Relaxed crystal structures

PbSnTe3 (Pnma), relaxed in r2SCAN+rVV10:
{"group": "Pnma", "cell": {"a": 9.565, "b": 4.315, "c": 16.26}, "sites": [["Sn", "4c", 0.1952, 0.25, 0.0673], ["Pb", "4c", 0.5335, 0.75, 0.1998], ["Te", "4c", 0.9996, 0.75, 0.1084], ["Te", "4c", 0.3871, 0.75, 0.9944], ["Te", "4c", 0.311, 0.25, 0.2306]]}

SnTe8 (P3121), relaxed in r2SCAN+rVV10:
{"group": "P3_121", "cell": {"a": 13.633, "c": 5.331}, "sites": [["Sn", "3a", 0.4506, 0, "1/3"], ["Te", "3a", 0.1186, 0, "1/3"], ["Te", "3a", 0.7763, 0, "1/3"], ["Te", "6c", 0.3393, 0.1029, 0.6646], ["Te", "6c", 0.6688, 0.1089, 0.6552], ["Te", "6c", 0.4509, 0.6634, 0.3417]]}

Te (P3121), no spin, relaxed in r2SCAN+rVV10:
{"group": "P3_121", "cell": {"a": 4.466, "c": 5.948}, "sites": [["Te", "3a", 0.2649, 0, "1/3"]]}

SnTe4 (I41/a), relaxed in r2SCAN+rVV10:
{"group": "I4_1/a", "origin": 1, "cell": {"a": 21.184, "c": 6.184}, "sites": [["Sn", "16f", 0.0801, 0.0504, 0.247], ["Te", "16f", 0.0867, 0.0541, 0.7473], ["Te", "16f", 0.2456, 0.053, 0.1782], ["Te", "16f", 0.223, 0.1527, 0.4825], ["Te", "16f", 0.3051, 0.1182, 0.8421]]}

SnTe (I4/m), relaxed in r2SCAN+rVV10:
{"group": "I4/m", "cell": {"a": 11.515, "c": 4.186}, "sites": [["Sn", "8h", 0.1482, 0.1356, 0], ["Te", "8h", 0.0949, 0.3028, 0.5]]}

SnTe (I4/m), relaxed in r2SCAN+rVV10:
{"group": "I4/m", "cell": {"a": 15.689, "c": 4.411}, "sites": [["Sn", "8h", 0.1483, 0.0428, 0], ["Sn", "8h", 0.1621, 0.3332, 0], ["Te", "8h", 0.1347, 0.1722, 0.5], ["Te", "8h", 0.1614, 0.4616, 0.5]]}

Sn9Te8 (P4/m), relaxed in r2SCAN+rVV10:
{"group": "P4/m", "cell": {"a": 11.801, "c": 4.072}, "sites": [["Sn", "1b", 0, 0, 0.5], ["Sn", "4j", 0.1312, 0.1713, 0], ["Sn", "4k", 0.6646, 0.614, 0.5], ["Te", "4k", 0.0846, 0.3433, 0.5], ["Te", "4j", 0.6196, 0.7863, 0]]}

SnTe (R-3), relaxed in r2SCAN+rVV10:
{"group": "R-3", "cell": {"a": 21.262, "c": 4.096}, "sites": [["Sn", "18f", 0.3317, 0.2463, 0.4215], ["Te", "18f", 0.2348, 0.1489, 0.9241]]}

PbSnTe2 (P4/m), relaxed in r2SCAN+rVV10:
{"group": "P4/m", "cell": {"a": 11.633, "c": 4.264}, "sites": [["Pb", "4j", 0.1746, 0.1191, 0], ["Sn", "4k", 0.6443, 0.64, 0.5], ["Te", "4k", 0.105, 0.2923, 0.5], ["Te", "4j", 0.577, 0.8001, 0]]}

SnTe (I4/m), relaxed in r2SCANh:
{"group": "I4/m", "cell": {"a": 11.697, "c": 4.222}, "sites": [["Sn", "8h", 0.1509, 0.1358, 0], ["Te", "8h", 0.0982, 0.2986, 0.5]]}
